Relaxed crystal structures

YFe12 (I4/mmm), relaxed in PBE:
{"group": "I4/mmm", "cell": {"a": 8.438, "c": 4.677}, "sites": [["Y", "2a", 0, 0, 0], ["Fe", "8f", 0.25, 0.25, 0.25], ["Fe", "8i", 0.3587, 0, 0], ["Fe", "8j", 0.2717, 0.5, 0]]}
